Relaxed structures from a DFT study of Al(acac)(CH3)2 adsorbed on Al/Ir-terminated IrAl(110)

They can include metastable forms and reference structures, such as a clean host or a free molecule. Learned potentials proposed many of the starting structures, and made any amorphous part.

A slab (Al57C7H13Ir56O2), relaxed in rev-vdW-DF2 with the first 56 atoms held:
135
Lattice="14.7277 0 0 -4.9092 12.1497 0 0 0 25" pbc="T T F"
Al 3.682 0 6
Al 11.046 0 6
Ir 1.227 0.868 6
Ir 8.591 0.868 6
Al 6.137 1.736 6
Al 13.5 1.736 6
Ir 3.682 2.603 6
Ir 11.046 2.603 6
Al 1.227 3.471 6
Al 8.591 3.471 6
Ir -1.227 4.339 6
Ir 6.137 4.339 6
Al 3.682 5.207 6
Al 11.046 5.207 6
Ir 1.227 6.075 6
Ir 8.591 6.075 6
Al -1.227 6.943 6
Al 6.137 6.943 6
Ir 3.682 7.811 6
Ir 11.046 7.811 6
Al 1.227 8.678 6
Al 8.591 8.678 6
Ir -1.227 9.546 6
Ir 6.137 9.546 6
Al -3.682 10.414 6
Al 3.682 10.414 6
Ir 1.227 11.282 6
Ir 8.591 11.282 6
Al 0 0 8.126
Al 7.364 0 8.126
Ir 4.909 0.868 8.126
Ir 12.273 0.868 8.126
Al 2.455 1.736 8.126
Al 9.819 1.736 8.126
Ir 0 2.603 8.126
Ir 7.364 2.603 8.126
Al 4.909 3.471 8.126
Al 12.273 3.471 8.126
Ir 2.455 4.339 8.126
Ir 9.819 4.339 8.126
Al 0 5.207 8.126
Al 7.364 5.207 8.126
Ir -2.455 6.075 8.126
Ir 4.909 6.075 8.126
Al 2.455 6.943 8.126
Al 9.819 6.943 8.126
Ir 0 7.811 8.126
Ir 7.364 7.811 8.126
Al -2.455 8.678 8.126
Al 4.909 8.678 8.126
Ir 2.455 9.546 8.126
Ir 9.819 9.546 8.126
Al 0 10.414 8.126
Al 7.364 10.414 8.126
Ir -2.455 11.282 8.126
Ir 4.909 11.282 8.126
Ir 1.249 0.851 10.207
Ir 8.59 0.865 10.193
Al 13.492 1.742 10.241
Ir 3.697 2.593 10.185
Ir 11.044 2.604 10.196
Al 1.224 3.475 10.25
Ir 6.146 4.336 10.191
Ir -1.254 4.364 10.192
Ir 1.22 6.099 10.193
Ir 8.602 6.066 10.193
Ir 3.688 7.808 10.191
Ir 11.052 7.801 10.217
Al 8.576 8.671 10.233
Ir 6.134 9.543 10.189
Al 3.685 10.42 10.245
Ir 1.215 11.267 10.206
Ir 8.583 11.29 10.181
Al 11.041 -0.001 10.268
Al 6.153 1.734 10.257
Al 8.598 3.468 10.259
Al 3.694 5.203 10.253
Al 11.055 5.206 10.299
Al 6.144 6.94 10.261
Al -1.212 6.951 10.319
Al 1.223 8.682 10.286
Ir -1.24 9.562 10.32
Al -3.686 10.437 10.312
Al -1.222 12.141 10.301
Ir -0.021 2.558 12.24
Ir 2.504 9.559 12.247
Ir 9.686 9.555 12.248
Ir 4.979 0.868 12.266
Ir 12.264 0.881 12.268
Ir 7.391 2.607 12.272
Ir 2.506 4.303 12.254
Ir 9.815 4.312 12.282
Ir 4.948 6.057 12.266
Ir 7.376 7.807 12.264
Ir 4.9 11.271 12.267
Al 2.462 1.765 12.399
Al 0.067 5.077 12.417
Ir -2.338 6.067 12.407
Al 9.805 6.885 12.445
Al -2.609 8.71 12.353
Al 9.772 12.125 12.43
Al 7.394 0.009 12.523
Al 9.818 1.708 12.529
Al 4.955 3.466 12.511
Al 12.274 3.472 12.516
Al 7.377 5.204 12.521
Al 2.571 6.894 12.456
Ir 0.195 7.623 12.458
Al 4.946 8.665 12.507
Al 7.297 10.427 12.54
Ir -2.426 11.35 12.501
Al 0.044 10.398 12.676
O -2.703 8.413 14.176
H 2.201 1.57 14.34
C -2.127 7.083 14.328
C 2.341 0.455 14.373
C -0.645 7.236 14.471
C 0.181 8.414 14.513
O -0.329 9.748 14.483
Al -2.137 10.076 14.706
H -0.174 6.364 14.939
H 1.467 0.174 14.98
H 3.254 0.367 14.984
H 2.183 9.099 14.966
C 1.44 8.38 15.346
H 10.864 6.292 15.352
H 1.893 7.378 15.36
C 11.947 6.386 15.509
H 12.361 5.376 15.636
H -2.606 6.962 16.437
H 1.183 8.669 16.38
C -2.647 10.337 16.576
H -3.741 10.419 16.69
H -2.335 9.446 17.146
H -2.194 11.214 17.06

A slab (Al57C7H13Ir56O2), relaxed in rev-vdW-DF2 with the first 56 atoms held:
135
Lattice="14.7277 0 0 -4.9092 12.1497 0 0 0 25" pbc="T T F"
Al 3.682 0 6
Al 11.046 0 6
Ir 1.227 0.868 6
Ir 8.591 0.868 6
Al 6.137 1.736 6
Al 13.5 1.736 6
Ir 3.682 2.603 6
Ir 11.046 2.603 6
Al 1.227 3.471 6
Al 8.591 3.471 6
Ir -1.227 4.339 6
Ir 6.137 4.339 6
Al 3.682 5.207 6
Al 11.046 5.207 6
Ir 1.227 6.075 6
Ir 8.591 6.075 6
Al -1.227 6.943 6
Al 6.137 6.943 6
Ir 3.682 7.811 6
Ir 11.046 7.811 6
Al 1.227 8.678 6
Al 8.591 8.678 6
Ir -1.227 9.546 6
Ir 6.137 9.546 6
Al -3.682 10.414 6
Al 3.682 10.414 6
Ir 1.227 11.282 6
Ir 8.591 11.282 6
Al 0 0 8.126
Al 7.364 0 8.126
Ir 4.909 0.868 8.126
Ir 12.273 0.868 8.126
Al 2.455 1.736 8.126
Al 9.819 1.736 8.126
Ir 0 2.603 8.126
Ir 7.364 2.603 8.126
Al 4.909 3.471 8.126
Al 12.273 3.471 8.126
Ir 2.455 4.339 8.126
Ir 9.819 4.339 8.126
Al 0 5.207 8.126
Al 7.364 5.207 8.126
Ir -2.455 6.075 8.126
Ir 4.909 6.075 8.126
Al 2.455 6.943 8.126
Al 9.819 6.943 8.126
Ir 0 7.811 8.126
Ir 7.364 7.811 8.126
Al -2.455 8.678 8.126
Al 4.909 8.678 8.126
Ir 2.455 9.546 8.126
Ir 9.819 9.546 8.126
Al 0 10.414 8.126
Al 7.364 10.414 8.126
Ir -2.455 11.282 8.126
Ir 4.909 11.282 8.126
Ir 1.232 0.87 10.193
Ir 8.58 0.883 10.184
Al 13.503 1.743 10.25
Ir 3.696 2.614 10.215
Ir 11.039 2.638 10.204
Ir -1.228 4.34 10.2
Ir 1.228 6.056 10.192
Ir 8.596 6.058 10.217
Ir 3.691 7.781 10.21
Ir 11.05 7.798 10.195
Al 1.214 8.666 10.241
Al 8.617 8.697 10.228
Ir -1.229 9.535 10.189
Ir 6.138 9.552 10.169
Al 3.677 10.409 10.247
Ir 1.223 11.278 10.179
Ir 8.599 11.286 10.189
Al -1.241 12.142 10.243
Al 11.057 0.008 10.255
Al 6.138 1.74 10.28
Al 1.231 3.464 10.264
Al 8.578 3.461 10.324
Ir 6.12 4.351 10.337
Al 3.693 5.209 10.329
Al 11.039 5.198 10.302
Al -1.232 6.93 10.258
Al 6.125 6.947 10.296
Al -3.676 10.413 10.263
Ir 4.883 0.805 12.232
Ir 7.428 7.933 12.221
Ir 2.423 9.493 12.238
Ir 12.33 0.866 12.265
Ir -0.004 2.586 12.269
Ir 2.433 4.302 12.298
Ir -2.445 6.069 12.285
Ir -0.017 7.79 12.262
Ir 9.836 9.555 12.27
Ir 4.941 11.242 12.252
Ir -2.445 11.268 12.267
Al 9.939 1.643 12.429
Ir 7.499 2.312 12.447
Ir 9.76 4.235 12.425
Al 7.4 5.378 12.401
Al 2.397 6.897 12.416
Al 4.924 8.708 12.385
Al 2.465 11.997 12.44
Al 2.438 1.701 12.506
Al 12.275 3.472 12.52
Al -0.013 5.178 12.515
Ir 4.935 6.153 12.511
Al 9.871 6.952 12.457
Al -2.454 8.686 12.524
Al -0.017 10.365 12.508
Al 7.407 10.471 12.542
Al -4.873 12.137 12.534
Al 4.884 3.426 12.601
O 7.612 5.308 14.241
H 4.226 8.426 14.273
O 5.602 3.43 14.385
C 8.694 4.334 14.356
C 4.638 7.387 14.376
C 6.712 2.538 14.467
C 8.084 2.973 14.472
Al 5.831 5.216 14.728
H 5.428 0.85 14.899
H 8.759 2.25 14.947
H 3.865 6.935 15.018
H 5.547 7.545 14.981
H 7.144 0.598 15.346
C 6.332 1.338 15.301
H 10.005 5.707 15.394
C 9.571 4.708 15.537
H 10.396 3.991 15.65
H 6.105 1.679 16.327
H 8.971 4.713 16.466
C 5.57 5.434 16.657
H 4.509 5.391 16.949
H 5.988 6.368 17.062
H 6.075 4.597 17.169

A slab (Al57C7H13Ir56O2), relaxed in rev-vdW-DF2 with the first 56 atoms held:
135
Lattice="14.7277 0 0 -4.9092 12.1497 0 0 0 25" pbc="T T F"
Al 3.682 0 6
Al 11.046 0 6
Ir 1.227 0.868 6
Ir 8.591 0.868 6
Al 6.137 1.736 6
Al 13.5 1.736 6
Ir 3.682 2.603 6
Ir 11.046 2.603 6
Al 1.227 3.471 6
Al 8.591 3.471 6
Ir -1.227 4.339 6
Ir 6.137 4.339 6
Al 3.682 5.207 6
Al 11.046 5.207 6
Ir 1.227 6.075 6
Ir 8.591 6.075 6
Al -1.227 6.943 6
Al 6.137 6.943 6
Ir 3.682 7.811 6
Ir 11.046 7.811 6
Al 1.227 8.678 6
Al 8.591 8.678 6
Ir -1.227 9.546 6
Ir 6.137 9.546 6
Al -3.682 10.414 6
Al 3.682 10.414 6
Ir 1.227 11.282 6
Ir 8.591 11.282 6
Al 0 0 8.126
Al 7.364 0 8.126
Ir 4.909 0.868 8.126
Ir 12.273 0.868 8.126
Al 2.455 1.736 8.126
Al 9.819 1.736 8.126
Ir 0 2.603 8.126
Ir 7.364 2.603 8.126
Al 4.909 3.471 8.126
Al 12.273 3.471 8.126
Ir 2.455 4.339 8.126
Ir 9.819 4.339 8.126
Al 0 5.207 8.126
Al 7.364 5.207 8.126
Ir -2.455 6.075 8.126
Ir 4.909 6.075 8.126
Al 2.455 6.943 8.126
Al 9.819 6.943 8.126
Ir 0 7.811 8.126
Ir 7.364 7.811 8.126
Al -2.455 8.678 8.126
Al 4.909 8.678 8.126
Ir 2.455 9.546 8.126
Ir 9.819 9.546 8.126
Al 0 10.414 8.126
Al 7.364 10.414 8.126
Ir -2.455 11.282 8.126
Ir 4.909 11.282 8.126
Ir 1.254 0.844 10.219
Ir 8.589 0.865 10.192
Al 13.496 1.74 10.25
Ir 3.692 2.598 10.191
Ir 11.043 2.601 10.196
Ir 6.14 4.343 10.193
Ir -1.252 4.354 10.185
Ir 1.218 6.104 10.201
Ir 8.597 6.068 10.192
Ir 3.682 7.815 10.196
Ir 11.051 7.801 10.229
Al 8.581 8.675 10.239
Ir 6.136 9.543 10.191
Ir 1.223 11.273 10.195
Ir 8.588 11.289 10.185
Al 6.152 1.742 10.254
Al 1.224 3.477 10.255
Al 8.594 3.468 10.261
Al 3.686 5.21 10.257
Al 11.048 5.199 10.294
Al -1.227 6.934 10.305
Al 6.138 6.943 10.268
Al 1.235 8.685 10.289
Ir -1.246 9.561 10.261
Al -3.68 10.433 10.319
Al 3.685 10.417 10.255
Al -1.223 12.146 10.293
Al 6.133 12.147 10.268
Ir -0.006 2.562 12.248
Ir 4.975 0.881 12.253
Ir 12.263 0.879 12.27
Ir 7.381 2.611 12.271
Ir 2.49 4.329 12.26
Ir 9.806 4.312 12.281
Ir 4.916 6.073 12.271
Ir 7.38 7.815 12.266
Ir 2.495 9.567 12.275
Ir 9.712 9.569 12.259
Ir 4.902 11.272 12.27
Al 2.46 1.765 12.418
Al 0.056 5.114 12.412
Ir -2.348 6.028 12.4
Al 9.808 6.885 12.441
Ir 0.031 7.729 12.389
Al -2.524 8.685 12.363
Al 9.784 12.135 12.445
Al 7.397 0.018 12.53
Al 9.813 1.712 12.525
Al 4.942 3.479 12.508
Al 12.274 3.462 12.516
Al 7.359 5.211 12.513
Al 2.486 6.937 12.476
Al 4.935 8.67 12.516
Al 0.043 10.394 12.461
Al 7.309 10.427 12.535
Ir -2.385 11.309 12.53
O -2.849 8.298 14.159
C -2.161 7.018 14.323
C 2.466 0.413 14.398
H 2.571 1.531 14.386
C -0.683 7.313 14.49
H -0.125 6.428 14.821
Al -2.522 9.991 14.781
H 3.329 0.151 15.034
H 1.531 0.288 14.959
C -0.151 8.506 15.093
H 1.815 9.35 15.33
O -0.806 9.612 15.309
H 10.892 6.108 15.36
H 1.774 7.563 15.448
C 11.966 6.284 15.51
H 12.455 5.309 15.646
C 1.23 8.487 15.681
H 10.062 10.701 16.039
C -3.66 10.359 16.331
H -2.623 6.878 16.433
H 1.125 8.582 16.776
H -3.792 9.416 16.888
H -3.242 11.1 17.028

A slab (Al57C7H13Ir56O2), relaxed in rev-vdW-DF2 with the first 56 atoms held:
135
Lattice="14.7277 0 0 -4.9092 12.1497 0 0 0 25" pbc="T T F"
Al 3.682 0 6
Al 11.046 0 6
Ir 1.227 0.868 6
Ir 8.591 0.868 6
Al 6.137 1.736 6
Al 13.5 1.736 6
Ir 3.682 2.603 6
Ir 11.046 2.603 6
Al 1.227 3.471 6
Al 8.591 3.471 6
Ir -1.227 4.339 6
Ir 6.137 4.339 6
Al 3.682 5.207 6
Al 11.046 5.207 6
Ir 1.227 6.075 6
Ir 8.591 6.075 6
Al -1.227 6.943 6
Al 6.137 6.943 6
Ir 3.682 7.811 6
Ir 11.046 7.811 6
Al 1.227 8.678 6
Al 8.591 8.678 6
Ir -1.227 9.546 6
Ir 6.137 9.546 6
Al -3.682 10.414 6
Al 3.682 10.414 6
Ir 1.227 11.282 6
Ir 8.591 11.282 6
Al 0 0 8.126
Al 7.364 0 8.126
Ir 4.909 0.868 8.126
Ir 12.273 0.868 8.126
Al 2.455 1.736 8.126
Al 9.819 1.736 8.126
Ir 0 2.603 8.126
Ir 7.364 2.603 8.126
Al 4.909 3.471 8.126
Al 12.273 3.471 8.126
Ir 2.455 4.339 8.126
Ir 9.819 4.339 8.126
Al 0 5.207 8.126
Al 7.364 5.207 8.126
Ir -2.455 6.075 8.126
Ir 4.909 6.075 8.126
Al 2.455 6.943 8.126
Al 9.819 6.943 8.126
Ir 0 7.811 8.126
Ir 7.364 7.811 8.126
Al -2.455 8.678 8.126
Al 4.909 8.678 8.126
Ir 2.455 9.546 8.126
Ir 9.819 9.546 8.126
Al 0 10.414 8.126
Al 7.364 10.414 8.126
Ir -2.455 11.282 8.126
Ir 4.909 11.282 8.126
Ir 1.237 0.86 10.197
Ir 8.58 0.891 10.194
Ir 3.699 2.593 10.225
Ir 11.05 2.602 10.192
Al 1.21 3.46 10.23
Ir -1.231 4.338 10.19
Al 11.049 5.215 10.249
Ir 1.212 6.087 10.177
Ir 8.586 6.067 10.203
Ir 3.682 7.812 10.19
Ir 11.045 7.813 10.194
Ir 6.146 9.539 10.186
Ir -1.229 9.553 10.199
Ir 1.201 11.307 10.204
Ir 8.598 11.28 10.192
Al 3.689 0.005 10.3
Al 6.149 1.747 10.314
Al 13.507 1.733 10.263
Al 8.594 3.48 10.277
Ir 6.153 4.314 10.292
Al 3.675 5.207 10.259
Al -1.234 6.946 10.268
Al 6.149 6.934 10.268
Al 1.219 8.687 10.255
Al 8.597 8.675 10.264
Al -3.679 10.413 10.262
Al 3.681 10.416 10.257
Al 6.146 12.145 10.256
Ir 2.342 4.344 12.221
Ir 9.85 4.363 12.248
Ir 12.304 0.852 12.267
Ir 0.006 2.605 12.268
Ir 4.892 6.112 12.269
Ir 12.262 6.072 12.269
Ir -0.014 7.825 12.272
Ir 7.391 7.799 12.277
Ir 2.452 9.514 12.263
Ir 9.83 9.547 12.272
Ir -2.459 11.266 12.284
Ir 4.95 11.256 12.26
Ir 5.019 0.914 12.409
Al 9.919 1.693 12.443
Ir 7.543 2.457 12.449
Al 2.403 6.928 12.438
Al 2.516 12.044 12.418
Al 0.007 0 12.52
Al 2.442 1.704 12.453
Al 4.749 3.536 12.516
Al 12.301 3.466 12.5
Al -0.056 5.219 12.532
Al 9.823 6.953 12.522
Al -2.463 8.659 12.521
Al 4.929 8.708 12.45
Al 0.005 10.427 12.506
Al 7.395 10.401 12.518
Al 7.354 5.2 12.743
H 4.512 6.632 14.272
C 5.265 1.867 14.367
O 4.695 3.221 14.364
C 6.756 2.008 14.471
C 7.578 3.199 14.494
O 7.018 4.525 14.529
H 7.24 1.134 14.924
H 9.582 3.902 14.919
H 3.553 0.943 15.313
H 9.32 2.172 15.295
C 8.854 3.169 15.303
C 4.504 6.211 15.323
H 5.07 0.039 15.51
C 4.634 1.047 15.481
Al 5.432 4.5 15.515
H 3.436 6.161 15.591
H 4.979 7.011 15.917
H 8.615 3.44 16.346
H 4.796 1.531 16.459
C 5.804 3.827 17.322
H 6.42 2.916 17.374
H 4.873 3.619 17.875
H 6.337 4.606 17.894

A slab (Al57C7H13Ir56O2), relaxed in rev-vdW-DF2 with the first 56 atoms held:
135
Lattice="14.7277 0 0 -4.9092 12.1497 0 0 0 25" pbc="T T F"
Al 3.682 0 6
Al 11.046 0 6
Ir 1.227 0.868 6
Ir 8.591 0.868 6
Al 6.137 1.736 6
Al 13.5 1.736 6
Ir 3.682 2.603 6
Ir 11.046 2.603 6
Al 1.227 3.471 6
Al 8.591 3.471 6
Ir -1.227 4.339 6
Ir 6.137 4.339 6
Al 3.682 5.207 6
Al 11.046 5.207 6
Ir 1.227 6.075 6
Ir 8.591 6.075 6
Al -1.227 6.943 6
Al 6.137 6.943 6
Ir 3.682 7.811 6
Ir 11.046 7.811 6
Al 1.227 8.678 6
Al 8.591 8.678 6
Ir -1.227 9.546 6
Ir 6.137 9.546 6
Al -3.682 10.414 6
Al 3.682 10.414 6
Ir 1.227 11.282 6
Ir 8.591 11.282 6
Al 0 0 8.126
Al 7.364 0 8.126
Ir 4.909 0.868 8.126
Ir 12.273 0.868 8.126
Al 2.455 1.736 8.126
Al 9.819 1.736 8.126
Ir 0 2.603 8.126
Ir 7.364 2.603 8.126
Al 4.909 3.471 8.126
Al 12.273 3.471 8.126
Ir 2.455 4.339 8.126
Ir 9.819 4.339 8.126
Al 0 5.207 8.126
Al 7.364 5.207 8.126
Ir -2.455 6.075 8.126
Ir 4.909 6.075 8.126
Al 2.455 6.943 8.126
Al 9.819 6.943 8.126
Ir 0 7.811 8.126
Ir 7.364 7.811 8.126
Al -2.455 8.678 8.126
Al 4.909 8.678 8.126
Ir 2.455 9.546 8.126
Ir 9.819 9.546 8.126
Al 0 10.414 8.126
Al 7.364 10.414 8.126
Ir -2.455 11.282 8.126
Ir 4.909 11.282 8.126
Ir 1.236 0.86 10.181
Ir 8.604 0.883 10.206
Al 6.134 1.729 10.245
Ir 3.684 2.607 10.189
Al 1.243 3.478 10.233
Ir -1.234 4.348 10.217
Ir 6.13 4.342 10.191
Ir 1.216 6.084 10.193
Ir 8.599 6.05 10.193
Ir 3.673 7.814 10.191
Ir 11.072 7.785 10.192
Al 8.595 8.675 10.249
Ir -1.226 9.546 10.196
Ir 6.121 9.557 10.186
Al -3.673 10.408 10.241
Ir 1.229 11.285 10.193
Ir 8.57 11.299 10.207
Al 3.686 0.001 10.268
Al 11.041 0.008 10.301
Al 13.504 1.712 10.312
Ir 11.059 2.587 10.32
Al 8.595 3.468 10.286
Al 3.675 5.21 10.26
Al 11.031 5.198 10.319
Al -1.237 6.944 10.299
Al 6.124 6.946 10.253
Al 1.221 8.682 10.259
Al 3.666 10.416 10.257
Ir 0.132 2.595 12.248
Ir 7.315 2.591 12.247
Ir 9.84 9.591 12.24
Ir 4.919 0.879 12.267
Ir 2.442 4.342 12.264
Ir 4.871 6.093 12.266
Ir 0.003 7.838 12.282
Ir 7.312 7.846 12.254
Ir 2.428 9.543 12.272
Ir -2.445 11.269 12.268
Ir 4.84 11.282 12.265
Al 0.046 0.024 12.43
Al 12.428 3.44 12.353
Al 0.014 5.265 12.445
Ir 12.156 6.082 12.407
Al 9.752 7.072 12.417
Al 7.357 10.384 12.399
Ir 12.245 0.8 12.502
Al 2.522 1.722 12.54
Al 4.872 3.485 12.507
Ir 9.624 4.527 12.458
Al 7.248 5.256 12.456
Al 2.441 6.946 12.521
Al -2.456 8.678 12.516
Al 4.863 8.684 12.511
Al 0 10.442 12.529
Al 2.425 12.14 12.523
Al 9.774 1.752 12.676
O 12.522 3.736 14.177
C 11.946 5.066 14.328
H 7.614 10.578 14.341
C 7.476 11.694 14.373
O 10.147 2.402 14.483
C 9.637 3.736 14.513
C 10.464 4.914 14.471
Al 11.955 2.073 14.707
H 9.992 5.786 14.939
H 7.635 3.053 14.965
H 6.563 11.783 14.984
H 8.35 11.973 14.98
C 8.378 3.771 15.345
H 7.926 4.773 15.36
H -1.046 5.858 15.352
C -2.129 5.764 15.509
H -2.543 6.774 15.636
H 8.635 3.482 16.38
H 12.425 5.189 16.437
C 12.461 1.807 16.577
H 13.551 1.692 16.694
H 11.981 0.945 17.062
H 12.173 2.708 17.145
